Relaxed point defects in AgAlSe2 (I-42d)

Each is one defect in a periodic cell, named by the atoms that it adds and removes. Nearby atoms may have rearranged, and its site needn't be the most stable one. Unless it was free, the lattice is the bulk crystal's, which may come from another functional.

One Se vacancy (Ag12Al12Se23, charge +2), relaxed in r2SCAN:
47
Lattice="-9.0043 3.0014 -5.4641 -3.0014 9.0043 5.4641 3.0014 9.0043 -5.4641" pbc="T T T"
Ag -6.08 8.541 -8.065
Ag -6.526 15.31 -7.717
Al -2.557 11.29 -7.616
Se -4.713 10.668 -7.016
Se -7.513 13.147 -6.821
Se -7.75 7.221 -6.583
Al -5.567 6.66 -6.033
Ag -2.968 9.247 -5.659
Al -5.966 11.998 -5.415
Se -4.589 7.59 -4.116
Se -1.181 10.466 -4.122
Se -4.598 13.466 -4.145
Se -7.218 16.467 -4.116
Se 1.309 7.296 -3.963
Se -7.263 10.559 -4.04
Ag -3.062 5.847 -2.754
Al -5.993 9.023 -2.753
Ag -9.092 12.015 -2.758
Al -5.883 14.953 -2.802
Al -0.008 8.888 -2.74
Ag -2.941 11.893 -2.73
Ag -3.015 18.07 -2.631
Se -1.644 7.718 -1.459
Se -7.51 13.783 -1.47
Se -7.497 7.709 -1.41
Se -4.545 10.312 -1.355
Se -1.51 13.738 -1.422
Se -1.477 1.791 -1.34
Se -4.546 4.206 -1.274
Se -10.501 10.327 -1.313
Se -4.501 16.273 -1.342
Ag -0.517 17.663 -0.335
Ag 0.082 12.056 -0.153
Ag -5.996 12.11 -0.054
Ag -5.962 6.122 0.047
Ag -0.06 6.315 0.034
Al -8.982 8.998 -0.014
Al -3.017 9.053 -0.015
Al -3 14.955 0.002
Al -2.926 3.062 0.08
Se -1.689 4.643 1.348
Se -7.67 10.53 1.3
Se -1.665 10.557 1.285
Se -4.284 7.596 1.406
Se -4.284 13.47 1.361
Al -3.012 6.074 2.742
Al -2.981 11.965 2.667

One Se vacancy (Ag12Al12Se23), relaxed in r2SCAN:
47
Lattice="-9.0043 3.0014 -5.4641 -3.0014 9.0043 5.4641 3.0014 9.0043 -5.4641" pbc="T T T"
Al -3.154 12.011 -8.27
Ag -6.122 9.056 -8.23
Se -7.332 13.36 -7.052
Se -7.571 7.298 -6.804
Se -4.555 10.712 -6.821
Ag -3.102 14.969 -5.583
Ag -3.021 8.961 -5.476
Al -6.085 12.026 -5.489
Al -6.083 17.935 -5.487
Al -6.208 5.953 -5.362
Ag -7.694 3.599 -5.118
Se 1.298 7.58 -4.218
Se -4.838 7.494 -4.111
Se -1.322 10.513 -4.126
Se -7.384 10.553 -4.101
Se -4.806 13.503 -4.078
Se -7.367 16.467 -4.087
Ag -7.869 5.305 -3.062
Al -6.093 9.024 -2.756
Al 0.038 9.024 -2.799
Ag -3.034 6.078 -2.723
Ag -3.033 12.015 -2.734
Al -6.091 14.996 -2.692
Al -0.085 15.029 -2.729
Ag -9.134 12.031 -2.609
Se -4.552 4.243 -1.46
Se -7.651 7.65 -1.529
Se -1.483 7.786 -1.377
Se -4.572 10.276 -1.382
Se -4.527 16.269 -1.391
Se -7.608 13.733 -1.259
Se -1.545 13.726 -1.342
Se -1.368 1.684 -1.178
Se -10.634 10.332 -1.216
Ag 0.057 11.901 -0.133
Al -3.006 3.024 0.009
Al -3.042 9.012 -0.018
Ag -6.057 11.974 0.043
Al -3.031 15.017 0.034
Ag -0.145 5.966 0.07
Se -4.36 7.503 1.324
Se -1.761 10.53 1.34
Se -7.811 10.454 1.371
Se -4.332 13.506 1.388
Se -1.762 4.452 1.493
Ag -5.928 9.108 2.828
Al -3.062 11.997 2.757

One Se vacancy (Ag12Al12Se23, charge -2), loosely relaxed in r2SCAN:
47
Lattice="-9.0043 3.0014 -5.4641 -3.0014 9.0043 5.4641 3.0014 9.0043 -5.4641" pbc="T T T"
Ag -5.992 9.276 -8.398
Al -3.374 12.047 -8.076
Se -7.559 7.523 -7.083
Se -7.404 13.242 -6.956
Se -4.533 10.502 -6.576
Al -6.43 5.951 -5.604
Ag -8.946 14.859 -5.548
Al -6.038 17.979 -5.496
Al -6.093 11.923 -5.449
Al 0.074 12.008 -5.376
Ag -2.925 8.775 -5.298
Ag -7.603 3.704 -5.226
Se 1.224 7.638 -4.275
Se -4.94 7.417 -4.156
Se -4.765 13.477 -4.141
Se -7.321 16.484 -4.141
Se -1.302 10.504 -4.05
Se -7.44 10.567 -3.996
Ag -7.444 5.309 -3.092
Al -6.089 8.988 -2.781
Al -6.015 15.005 -2.776
Ag -3.156 6.047 -2.706
Al -0.009 8.973 -2.725
Ag -3.05 12.021 -2.716
Al -0.059 15.022 -2.719
Ag -9.216 12.166 -2.477
Se -7.632 7.657 -1.511
Se -4.462 16.291 -1.465
Se -4.454 4.119 -1.354
Se -4.593 10.26 -1.373
Se -7.525 13.855 -1.36
Se -1.549 7.714 -1.344
Se -1.531 13.719 -1.32
Se -1.358 1.713 -1.209
Se -10.648 10.327 -1.212
Ag -6.058 5.901 -0.267
Al -3.076 8.991 0.003
Ag -6.18 11.966 -0.008
Al -3.055 15.018 0.012
Ag -0.071 5.903 0.087
Se -4.377 7.478 1.346
Se -1.829 10.552 1.337
Se -4.416 13.52 1.316
Se -7.896 10.509 1.416
Se -1.699 4.436 1.582
Al -3.105 12.086 2.738
Ag -5.957 9.22 2.754

One Se vacancy (Ag12Al12Se23, charge -4), relaxed in r2SCAN:
47
Lattice="-9.0043 3.0014 -5.4641 -3.0014 9.0043 5.4641 3.0014 9.0043 -5.4641" pbc="T T T"
Ag -5.936 9.297 -8.401
Al -3.627 12.002 -8.347
Se -7.511 7.497 -7.094
Se -7.424 13.225 -6.933
Se -4.534 10.538 -6.548
Al -6.465 5.945 -5.437
Al -6.097 11.918 -5.43
Ag -2.823 8.864 -5.259
Ag -7.787 3.729 -5.102
Se 1.193 7.599 -4.266
Se -4.824 7.567 -4.165
Se -7.318 16.505 -4.163
Se -4.779 13.499 -4.142
Se -1.207 10.539 -4.032
Se -7.468 10.592 -3.963
Ag -7.3 5.426 -2.974
Al -6.085 9.017 -2.761
Ag -3.078 11.98 -2.769
Al -6.025 15.031 -2.768
Al -0.007 14.952 -2.772
Al -0.007 8.95 -2.718
Ag -3.304 5.979 -2.646
Ag -9.22 12.159 -2.362
Se -7.652 7.789 -1.452
Se -4.441 16.299 -1.47
Se -4.469 3.993 -1.391
Se -1.568 7.688 -1.368
Se -1.576 13.698 -1.374
Se -4.594 10.288 -1.332
Se -7.521 13.92 -1.313
Se -1.236 1.612 -1.218
Se -10.777 10.323 -1.237
Ag -6.034 5.862 -0.375
Ag 0.054 11.925 -0.118
Al -2.851 2.979 -0.011
Al -3.066 8.981 -0.006
Al -9.077 9.104 -0.043
Ag -6.288 11.946 0.001
Al -3.085 14.977 0.016
Ag -0.041 5.899 0.057
Se -4.357 7.416 1.278
Se -1.786 10.528 1.317
Se -4.438 13.48 1.339
Se -1.653 4.387 1.524
Se -7.87 10.465 1.508
Ag -5.863 9.194 2.711
Al -3.056 12.063 2.729

One Se vacancy (Ag12Al12Se23, charge -3, atomic moments summing to 0.5 μB), relaxed in r2SCAN:
47
Lattice="-9.0043 3.0014 -5.4641 -3.0014 9.0043 5.4641 3.0014 9.0043 -5.4641" pbc="T T T"
Ag -5.966 9.276 -8.41
Al -3.506 12.004 -8.238
Se -7.535 7.52 -7.086
Se -7.421 13.232 -6.94
Se -4.544 10.514 -6.572
Al -6.445 5.971 -5.512
Al -6.1 11.917 -5.442
Ag -2.862 8.829 -5.299
Ag -7.695 3.728 -5.142
Se 1.205 7.617 -4.269
Se -4.863 7.506 -4.169
Se -7.315 16.487 -4.154
Se -4.774 13.486 -4.148
Se -1.265 10.523 -4.041
Se -7.447 10.576 -3.974
Ag -7.35 5.392 -3.052
Al -6.077 8.999 -2.769
Al -6.023 15.009 -2.769
Ag -3.242 6.005 -2.664
Al -0.013 8.963 -2.721
Ag -3.066 12.007 -2.741
Al -0.034 14.995 -2.739
Ag -9.225 12.164 -2.42
Se -7.629 7.699 -1.49
Se -4.451 16.284 -1.469
Se -4.497 4.037 -1.398
Se -1.567 7.701 -1.361
Se -4.594 10.282 -1.351
Se -1.551 13.709 -1.343
Se -7.533 13.887 -1.332
Se -1.294 1.676 -1.197
Se -10.701 10.324 -1.214
Ag -6.036 5.877 -0.327
Ag 0.051 11.892 -0.101
Al -2.909 2.998 0.036
Al -9.046 9.021 -0.039
Al -3.071 8.992 0.001
Ag -6.235 11.963 0.003
Al -3.069 14.993 0.017
Ag -0.056 5.915 0.069
Se -4.366 7.453 1.316
Se -1.806 10.541 1.332
Se -4.425 13.502 1.338
Se -1.69 4.426 1.538
Se -7.868 10.467 1.467
Al -3.076 12.076 2.74
Ag -5.895 9.196 2.755

One Se vacancy (Ag12Al12Se23, charge -1, atomic moments summing to 0.5 μB), relaxed in r2SCAN:
47
Lattice="-9.0043 3.0014 -5.4641 -3.0014 9.0043 5.4641 3.0014 9.0043 -5.4641" pbc="T T T"
Ag -6.054 9.176 -8.336
Al -3.245 12.012 -8.155
Se -7.56 7.429 -6.963
Se -7.384 13.289 -6.999
Se -4.546 10.594 -6.687
Al -6.303 5.967 -5.509
Al -6.098 11.972 -5.473
Al -6.075 17.959 -5.489
Ag -2.966 8.865 -5.382
Al 0.043 12.009 -5.391
Ag -7.654 3.703 -5.214
Se 1.242 7.61 -4.248
Se -4.899 7.462 -4.14
Se -1.317 10.506 -4.074
Se -4.783 13.497 -4.13
Se -7.353 16.47 -4.124
Se -7.423 10.573 -4.036
Ag -7.496 5.295 -3.055
Al -6.1 9.014 -2.77
Al -6.048 15.003 -2.75
Ag -3.106 6.069 -2.724
Al 0.003 8.991 -2.747
Ag -3.052 12.029 -2.73
Al -0.086 15.024 -2.728
Ag -9.2 12.105 -2.502
Se -7.651 7.661 -1.525
Se -4.477 4.162 -1.403
Se -1.529 7.735 -1.354
Se -4.582 10.269 -1.384
Se -4.497 16.279 -1.434
Se -1.542 13.717 -1.327
Se -7.556 13.797 -1.321
Se -1.351 1.703 -1.183
Se -10.664 10.331 -1.202
Ag -6.077 5.924 -0.247
Ag 0.046 11.859 -0.108
Al -3.07 8.993 -0.006
Ag -6.119 11.959 0.015
Al -3.05 15.014 0.022
Ag -0.096 5.932 0.09
Se -4.389 7.485 1.331
Se -1.806 10.533 1.345
Se -4.387 13.512 1.35
Se -7.86 10.48 1.398
Se -1.731 4.449 1.547
Al -3.085 12.05 2.745
Ag -5.937 9.173 2.796

One Se vacancy (Ag12Al12Se23, charge +1, atomic moments summing to 0.5 μB), loosely relaxed in r2SCAN:
47
Lattice="-9.0043 3.0014 -5.4641 -3.0014 9.0043 5.4641 3.0014 9.0043 -5.4641" pbc="T T T"
Ag -6.042 8.63 -7.991
Ag -6.567 15.328 -7.709
Al -2.38 11.008 -7.508
Se -4.726 10.753 -7.064
Se -7.523 13.155 -6.806
Se -7.734 7.183 -6.584
Al -5.481 6.78 -6.103
Ag -3.032 9.121 -5.632
Ag -8.916 15.045 -5.603
Ag -9.004 9.249 -5.432
Al -5.953 11.979 -5.443
Al 0.024 12.037 -5.404
Se -4.598 13.481 -4.19
Se -4.612 7.533 -4.057
Se -1.214 10.461 -4.075
Se -7.211 16.488 -4.119
Se 1.281 7.305 -3.954
Se -7.254 10.567 -4.025
Al -5.873 14.948 -2.826
Ag -3.046 5.846 -2.683
Al -0.024 8.912 -2.721
Al -5.994 9.016 -2.744
Ag -2.97 11.939 -2.737
Ag -9.07 12.046 -2.72
Se -7.485 13.813 -1.466
Se -7.492 7.683 -1.414
Se -1.616 7.71 -1.399
Se -10.521 10.297 -1.375
Se -4.519 10.297 -1.366
Se -1.501 13.719 -1.404
Se -4.465 16.246 -1.381
Se -1.474 1.74 -1.315
Se -4.554 4.153 -1.329
Ag -0.399 17.696 -0.229
Al -8.975 9.005 -0.051
Ag -5.936 12.119 -0.077
Ag -5.869 6.078 -0.018
Al -3.031 9.036 0.014
Al -2.998 14.952 -0.005
Se -7.806 10.703 1.118
Se -1.742 4.637 1.326
Se -1.671 10.554 1.298
Se -4.357 7.646 1.449
Se -4.269 13.482 1.385
Al -3.066 6.074 2.71
Al -2.997 11.946 2.694
Ag -6.218 9.248 2.756

One interstitial Ag atom (Ag13Al12Se24, charge -1), relaxed in r2SCAN:
49
Lattice="-9.0043 3.0014 -5.4641 -3.0014 9.0043 5.4641 3.0014 9.0043 -5.4641" pbc="T T T"
Al -3.004 11.934 -8.17
Ag -6.618 9.426 -7.458
Se -7.398 13.288 -6.916
Se -4.451 10.692 -6.703
Se -7.675 7.203 -6.473
Ag -2.78 8.856 -5.582
Ag -3.046 15.023 -5.467
Al -6.033 17.989 -5.45
Al -5.971 5.994 -5.371
Al -5.974 12.043 -5.433
Se -1.209 10.539 -4.205
Se -7.242 4.437 -4.067
Se -4.721 7.609 -4.139
Se 1.313 7.608 -4.112
Se -4.713 13.515 -4.074
Se -7.159 16.422 -4.092
Se -7.297 10.62 -4.031
Ag -9.739 16.463 -3.929
Ag -8.974 6.076 -2.851
Ag -3.05 11.858 -2.877
Al 0.023 9.073 -2.8
Ag -3.212 6.068 -2.657
Al -6.027 9.043 -2.747
Ag -9.103 11.998 -2.599
Al -5.892 15.038 -2.636
Ag -3.002 17.974 -2.557
Se -1.55 13.67 -1.662
Se -1.415 1.839 -1.554
Se -1.546 7.799 -1.491
Se -7.517 7.761 -1.399
Se -4.539 10.3 -1.364
Se -7.542 13.79 -1.388
Se -4.558 4.243 -1.328
Se -10.587 10.227 -1.323
Se -4.28 16.076 -1.251
Ag -0.356 11.647 -0.511
Ag -0.06 0.145 -0.089
Al -2.899 3.005 -0.119
Ag -0.004 6.283 -0.04
Al -3.049 8.969 -0.036
Ag -6.155 11.954 -0.049
Al -2.716 14.592 0.339
Se -1.668 4.567 1.241
Se -4.317 7.498 1.328
Se -7.733 10.426 1.414
Se -1.766 10.383 1.35
Se -4.614 13.541 1.383
Al -2.862 12.311 2.45
Al -3.001 5.974 2.624

One interstitial Ag atom (Ag13Al12Se24, atomic moments summing to 0.5 μB), loosely relaxed in r2SCAN:
49
Lattice="-9.0043 3.0014 -5.4641 -3.0014 9.0043 5.4641 3.0014 9.0043 -5.4641" pbc="T T T"
Al -2.992 11.97 -8.219
Ag -6.118 9.081 -7.9
Se -7.322 13.233 -6.955
Se -4.403 10.677 -6.774
Se -7.588 7.35 -6.574
Al -5.916 11.985 -5.483
Ag -3.06 14.996 -5.494
Al -6.044 18.001 -5.489
Al -6.004 6.024 -5.396
Ag -2.893 8.914 -5.411
Ag -9.084 9.159 -5.286
Ag -8.563 14.015 -4.892
Se -7.273 4.454 -4.114
Se -4.72 7.542 -4.066
Se 1.292 7.51 -4.117
Se -1.234 10.514 -4.109
Se -7.227 10.567 -4.07
Se -4.716 13.508 -4.086
Se -7.266 16.475 -4.083
Ag -8.945 6.101 -2.876
Al 0.032 9.014 -2.762
Ag -3.029 11.944 -2.78
Al -6.001 9.029 -2.715
Ag -8.993 11.947 -2.673
Al -5.974 15.014 -2.702
Al -0.061 15.021 -2.745
Ag -3.089 6.08 -2.6
Se -1.446 1.88 -1.447
Se -4.544 4.259 -1.36
Se -7.526 7.755 -1.389
Se -1.476 7.777 -1.373
Se -1.579 13.724 -1.436
Se -7.541 13.786 -1.37
Se -4.446 16.311 -1.413
Se -10.574 10.281 -1.34
Se -4.517 10.303 -1.337
Ag -0.096 0.098 -0.059
Al -2.99 3.012 -0.044
Al -3.045 8.963 -0.021
Ag -6.065 12.012 -0.001
Al -3.034 14.974 0.02
Ag -0.973 13.306 1.101
Se -4.344 7.478 1.326
Se -1.777 4.532 1.363
Se -7.746 10.462 1.351
Se -4.476 13.616 1.362
Se -1.868 10.361 1.513
Al -2.926 12.277 2.627
Ag -5.91 9.099 2.762

One interstitial Ag atom (Ag25Al24Se48, charge +1), relaxed in r2SCAN:
97
Lattice="-6.0028 6.0028 -10.9283 -9.0043 -9.0043 -5.4641 -9.0043 9.0043 5.4641" pbc="T T T"
Se -13.261 -1.497 -15.031
Ag -14.993 -0.001 -13.671
Se -19.464 1.709 -12.278
Se -13.505 1.732 -12.319
Se -13.397 -4.244 -12.202
Al -20.967 2.998 -10.955
Al -9.099 3.049 -10.983
Al -14.989 -2.994 -10.904
Ag -17.966 -0.031 -10.923
Ag -12.042 -0.004 -10.947
Al -15.007 2.987 -10.941
Ag -17.985 5.998 -10.924
Ag -12.039 6.028 -10.895
Se -10.283 -4.516 -9.55
Se -16.27 1.489 -9.561
Se -10.342 1.526 -9.568
Se -19.716 4.489 -9.557
Se -13.749 4.491 -9.57
Se -7.761 4.527 -9.62
Se -16.28 7.506 -9.55
Se -10.266 7.495 -9.561
Se -13.725 -1.497 -9.541
Ag -11.946 9.078 -8.259
Ag -12.019 -3.021 -8.184
Al -15.004 -0.003 -8.179
Ag -17.977 2.999 -8.199
Ag -12.053 3.029 -8.167
Ag -5.899 3.302 -8.193
Al -20.979 6.018 -8.214
Al -15.012 5.987 -8.209
Al -8.985 6.017 -8.185
Ag -18.018 8.998 -8.217
Al -9.124 0.026 -8.138
Se -7.475 1.293 -6.911
Se -13.35 7.2 -6.946
Se -10.482 -7.284 -6.825
Se -16.484 -1.303 -6.816
Se -10.546 -1.291 -6.784
Se -13.51 1.272 -6.813
Se -16.486 4.728 -6.81
Se -10.428 4.667 -6.84
Se -19.502 7.292 -6.832
Se -7.461 7.268 -6.838
Se -16.564 10.735 -6.814
Al -11.987 -6.014 -5.462
Ag -9.004 -3.038 -5.479
Al -5.988 -0.013 -5.493
Ag -15.022 2.974 -5.457
Al -11.919 5.936 -5.488
Al -18.044 5.965 -5.496
Al -17.973 -0.032 -5.443
Al -12.038 -0.001 -5.427
Ag -8.965 2.967 -5.437
Ag -14.44 8.072 -4.821
Ag -15.956 10.287 -4.28
Se -7.297 -1.492 -4.152
Se -10.72 -4.51 -4.099
Se -13.294 -1.518 -4.075
Se -16.718 1.48 -4.077
Se -10.717 1.49 -4.096
Se -4.737 1.475 -4.105
Se -13.245 4.469 -4.136
Se -7.253 4.485 -4.103
Se -10.686 7.466 -4.103
Se -13.2 10.484 -4.056
Se -16.86 7.459 -4.005
Al -6.026 -2.983 -2.764
Ag -14.96 5.951 -2.791
Al -11.984 -3.003 -2.732
Ag -14.995 -0.004 -2.712
Ag -8.988 -0.005 -2.73
Ag -2.975 0.013 -2.738
Al -17.989 2.991 -2.728
Al -11.981 2.99 -2.723
Al -5.992 2.987 -2.724
Ag -8.958 5.976 -2.723
Al -11.919 8.961 -2.695
Se -10.492 -1.726 -1.369
Se -4.563 -1.662 -1.4
Se -13.482 1.719 -1.36
Se -7.509 1.73 -1.364
Se -16.479 4.274 -1.381
Se -10.492 4.278 -1.368
Se -4.495 4.254 -1.355
Se -13.491 7.705 -1.394
Se -10.448 10.258 -1.354
Ag -17.971 0.005 0.001
Al -14.982 3.002 -0.006
Al -9.005 3.001 0.005
Ag -11.994 5.99 -0.005
Ag -5.991 5.97 0.018
Ag -11.957 11.924 0.047
Se -13.727 4.515 1.367
Se -7.747 4.504 1.382
Se -10.278 7.487 1.375
Al -9.005 6.002 2.757
Se -7.492 7.261 4.114

One Ag vacancy (Ag23Al24Se48, charge -1), relaxed in r2SCAN:
95
Lattice="-6.0028 6.0028 -10.9283 -9.0043 -9.0043 -5.4641 -9.0043 9.0043 5.4641" pbc="T T T"
Se -13.333 -1.622 -15.175
Ag -14.928 -0.083 -13.762
Se -13.504 -4.281 -12.313
Se -19.514 1.732 -12.291
Se -13.519 1.709 -12.325
Ag -12 0.005 -10.938
Al -15.004 2.988 -10.945
Al -8.975 3.03 -10.898
Se -7.676 4.611 -9.708
Se -10.279 -4.519 -9.552
Se -13.738 -1.502 -9.572
Se -16.283 1.496 -9.567
Se -10.275 1.502 -9.56
Se -19.735 4.487 -9.562
Se -13.733 4.494 -9.572
Se -16.282 7.497 -9.569
Se -10.284 7.512 -9.565
Ag -6.074 3.082 -8.286
Al -21.04 6.028 -8.254
Al -8.971 5.975 -8.26
Ag -12.002 -2.999 -8.207
Al -15.011 -0.007 -8.198
Al -9.003 0.007 -8.19
Ag -18.016 2.996 -8.2
Ag -12.004 2.997 -8.19
Al -15.009 5.995 -8.2
Ag -18.014 9.004 -8.191
Ag -12.002 9.003 -8.2
Se -10.489 4.732 -6.851
Se -7.504 7.28 -6.856
Se -16.511 -1.275 -6.823
Se -10.504 -1.273 -6.819
Se -13.515 1.271 -6.825
Se -7.479 1.286 -6.849
Se -16.51 4.726 -6.827
Se -19.523 7.267 -6.844
Se -13.514 7.275 -6.829
Se -16.52 10.725 -6.832
Se -10.394 -7.329 -6.688
Al -12.015 -0.005 -5.454
Al -5.993 0.009 -5.461
Ag -9.003 2.998 -5.48
Ag -3.013 3.007 -5.47
Al -18.029 5.995 -5.464
Al -11.993 6 -5.483
Al -6.003 6.003 -5.497
Ag -15.006 9.018 -5.451
Ag -9 8.992 -5.483
Al -12.04 12.03 -5.495
Ag -15.005 -3.001 -5.45
Ag -9.006 -3.02 -5.448
Ag -15.021 2.996 -5.44
Se -10.735 -4.52 -4.086
Se -13.295 -1.487 -4.072
Se -7.271 -1.501 -4.101
Se -16.737 1.501 -4.076
Se -10.731 1.505 -4.102
Se -4.712 1.488 -4.074
Se -13.268 4.506 -4.106
Se -7.271 4.504 -4.109
Se -16.747 7.499 -4.099
Se -10.732 7.501 -4.101
Se -13.279 10.516 -4.082
Al -12.009 -3.014 -2.74
Al -5.992 -3.006 -2.73
Ag -8.999 0 -2.732
Al -18.041 2.973 -2.676
Al -12.012 2.997 -2.725
Al -5.991 3.01 -2.735
Ag -15.004 6.004 -2.728
Ag -9.003 5.999 -2.732
Al -12.004 9.013 -2.735
Ag -15.09 -0.075 -2.643
Ag -2.924 0.068 -2.635
Se -10.507 -1.732 -1.37
Se -4.488 -1.734 -1.378
Se -13.522 1.725 -1.384
Se -7.503 1.741 -1.365
Se -16.497 4.281 -1.371
Se -10.507 4.277 -1.362
Se -4.497 4.28 -1.364
Se -13.498 7.732 -1.362
Se -10.499 10.269 -1.353
Ag -12.024 0.001 -0.009
Ag -5.99 -0.006 -0.013
Al -15.04 2.964 0.024
Al -9 3.013 0.012
Al -2.971 2.973 -0.032
Ag -12.002 6.008 0.025
Al -9.006 9 0.032
Se -13.745 4.49 1.36
Se -7.736 4.514 1.385
Se -10.283 7.498 1.39
Al -8.976 6.032 2.793
Se -7.617 7.329 4.243

Ag in place of one Al atom (Ag13Al11Se24, charge -2), relaxed in r2SCAN:
48
Lattice="-9.0043 3.0014 -5.4641 -3.0014 9.0043 5.4641 3.0014 9.0043 -5.4641" pbc="T T T"
Ag -6.025 12.015 -10.881
Ag -6.014 8.944 -8.273
Se -4.457 10.643 -7.061
Se -7.617 13.411 -6.962
Se -7.52 7.28 -6.834
Al -5.987 6.014 -5.483
Ag -3.139 9.048 -5.537
Ag -6.012 12.003 -5.466
Al -0.074 12.015 -5.485
Al -5.971 17.94 -5.47
Ag -9 8.997 -5.394
Ag -2.947 14.96 -5.325
Se -1.379 10.505 -4.182
Se -7.229 4.485 -4.143
Se -4.752 7.506 -4.088
Se 1.237 7.541 -4.061
Se -7.228 16.449 -4.108
Se -7.399 10.404 -3.946
Se -4.587 13.541 -3.93
Al -5.97 2.895 -2.817
Ag -9.01 5.988 -2.801
Al -0.048 9.119 -2.754
Ag -3.014 6.033 -2.713
Al -6.103 8.954 -2.706
Ag -9.008 12.003 -2.655
Al -5.878 15.019 -2.726
Al 0.007 15.002 -2.702
Ag -3.026 18.006 -2.733
Ag -2.952 11.988 -2.635
Se -1.524 1.74 -1.357
Se -4.527 4.266 -1.429
Se -1.484 7.74 -1.371
Se -4.502 10.208 -1.37
Se -7.481 13.79 -1.391
Se -7.491 7.595 -1.312
Se -10.515 10.245 -1.303
Se -1.488 13.777 -1.302
Se -4.504 16.354 -1.281
Ag -5.928 12.062 -0.11
Al -2.981 8.994 -0.003
Ag -0.019 11.98 -0.014
Al -2.999 15.058 0.023
Se -7.628 10.495 1.231
Se -1.792 4.506 1.338
Se -4.238 7.524 1.406
Se -1.736 10.498 1.4
Se -4.273 13.523 1.371
Al -3.016 12.007 2.738

Ag in place of one Al atom (Ag13Al11Se24, atomic moments summing to 1.5 μB), relaxed in r2SCAN:
48
Lattice="-9.0043 3.0014 -5.4641 -3.0014 9.0043 5.4641 3.0014 9.0043 -5.4641" pbc="T T T"
Ag -5.999 8.878 -8.296
Se -4.526 10.642 -7.028
Se -7.576 13.363 -6.942
Se -7.518 7.278 -6.829
Ag -3.087 9.095 -5.554
Al -5.991 6.016 -5.469
Al -0.046 11.984 -5.495
Ag -8.997 3.023 -5.444
Ag -9.028 8.952 -5.411
Ag -6.006 12.013 -5.384
Ag -2.968 15.029 -5.386
Se -7.255 4.509 -4.112
Se -4.725 7.532 -4.114
Se 1.29 7.52 -4.079
Se -1.342 10.501 -4.13
Se -7.23 16.447 -4.121
Se -7.423 10.379 -3.986
Se -4.579 13.598 -3.963
Al -5.99 2.955 -2.782
Ag -9.043 6.002 -2.792
Al -0.036 9.026 -2.754
Ag -3.007 17.992 -2.751
Ag -3.051 6.019 -2.715
Al -6.048 8.961 -2.705
Ag -9.018 11.987 -2.674
Ag -2.972 12.006 -2.675
Al -5.921 15.029 -2.675
Al 0.004 15.006 -2.726
Se -1.513 1.717 -1.372
Se -4.537 4.266 -1.378
Se -1.489 7.711 -1.367
Se -4.502 10.252 -1.368
Se -7.492 13.754 -1.376
Se -7.507 7.634 -1.339
Se -10.51 10.256 -1.334
Se -1.505 13.762 -1.338
Se -4.499 16.362 -1.282
Al -8.973 8.975 -0.003
Al -2.967 9.01 -0.012
Ag -5.954 12.042 -0.047
Ag -0.004 11.996 -0.042
Al -3.004 15.044 0.043
Se -7.673 10.501 1.303
Se -1.777 4.476 1.354
Se -4.233 7.526 1.376
Se -1.706 10.51 1.38
Se -4.281 13.523 1.384
Al -3.013 12.004 2.732

Ag in place of one Al atom (Ag13Al11Se24, charge +2), loosely relaxed in r2SCAN:
48
Lattice="-9.0043 3.0014 -5.4641 -3.0014 9.0043 5.4641 3.0014 9.0043 -5.4641" pbc="T T T"
Ag -5.989 8.86 -8.401
Ag -6.054 14.919 -8.167
Se -4.264 10.385 -7.126
Se -7.845 13.539 -6.944
Se -7.476 7.359 -6.775
Ag -5.98 12.001 -6.4
Ag -2.925 8.814 -5.57
Al -0.047 11.937 -5.458
Al -6.056 6.078 -5.329
Se -1.427 10.444 -4.188
Se -7.171 16.372 -4.166
Se 1.272 7.523 -4.111
Se -7.28 4.481 -4.049
Se -4.722 7.61 -4.045
Se -6.866 11.109 -3.897
Se -5.149 12.901 -3.9
Al -5.915 2.904 -2.862
Al -0.073 9.028 -2.813
Al -5.876 9.19 -2.652
Ag -2.982 11.979 -2.698
Al -6.104 14.839 -2.651
Al -0.014 14.989 -2.694
Ag -3.053 18.028 -2.692
Ag -8.994 11.971 -2.566
Ag -3.122 6.077 -2.504
Se -7.518 7.811 -1.562
Se -4.47 16.134 -1.483
Se -1.572 13.731 -1.378
Se -1.506 1.7 -1.327
Se -4.585 4.185 -1.321
Se -1.472 7.799 -1.291
Se -10.506 10.23 -1.327
Se -4.413 10.348 -1.177
Se -7.58 13.738 -1.176
Ag -5.501 6.49 -0.589
Ag -0.409 5.714 -0.298
Al -8.944 8.968 -0.018
Ag -11.974 12.002 0.01
Al -3.028 14.996 0.043
Ag -5.876 12.138 0.102
Ag -0.185 12.127 0.1
Al -2.907 9.05 0.15
Se -7.593 10.486 1.226
Se -1.791 4.406 1.439
Se -4.248 7.541 1.431
Se -1.669 10.538 1.546
Se -4.288 13.614 1.533
Al -3.015 12.047 2.833

Ag in place of one Al atom (Ag13Al11Se24, charge +4), relaxed in r2SCAN:
48
Lattice="-9.0043 3.0014 -5.4641 -3.0014 9.0043 5.4641 3.0014 9.0043 -5.4641" pbc="T T T"
Ag -6.01 8.864 -8.296
Se -4.489 10.578 -7.053
Se -7.514 13.37 -6.953
Se -7.526 7.328 -6.804
Ag -3.1 9.059 -5.524
Al -0.042 11.947 -5.532
Al -6.005 17.969 -5.457
Al -6.015 6.019 -5.449
Ag -5.955 11.965 -5.437
Se -7.328 4.511 -4.119
Se -4.707 7.524 -4.079
Se 1.337 7.505 -4.099
Se -1.363 10.5 -4.127
Se -7.287 16.415 -4.109
Se -7.396 10.418 -4.019
Se -4.617 13.625 -4.028
Al -5.997 2.982 -2.834
Ag -9.074 6.041 -2.823
Al -0.006 9.009 -2.784
Ag -3.02 6.037 -2.684
Al -6.022 8.969 -2.662
Ag -9.047 11.947 -2.695
Ag -3.027 12.045 -2.747
Al -0.029 14.987 -2.742
Al -5.972 15.025 -2.618
Se -1.51 1.672 -1.395
Se -4.55 4.27 -1.406
Se -7.536 7.624 -1.354
Se -1.468 7.719 -1.359
Se -10.517 10.249 -1.37
Se -4.486 10.302 -1.358
Se -1.534 13.703 -1.365
Se -7.524 13.691 -1.343
Se -4.494 16.37 -1.302
Ag -0.003 11.951 -0.093
Ag -5.977 5.998 -0.012
Al -2.964 9.029 0.023
Ag -5.974 12.006 -0.027
Al -3.014 15.03 0.049
Ag -0.051 5.99 0.067
Se -1.776 4.463 1.33
Se -4.268 7.502 1.34
Se -7.677 10.477 1.304
Se -1.672 10.53 1.395
Se -4.319 13.518 1.386
Ag -6.001 8.967 2.682
Al -3.022 12.014 2.751
Ag -2.982 8.994 5.42
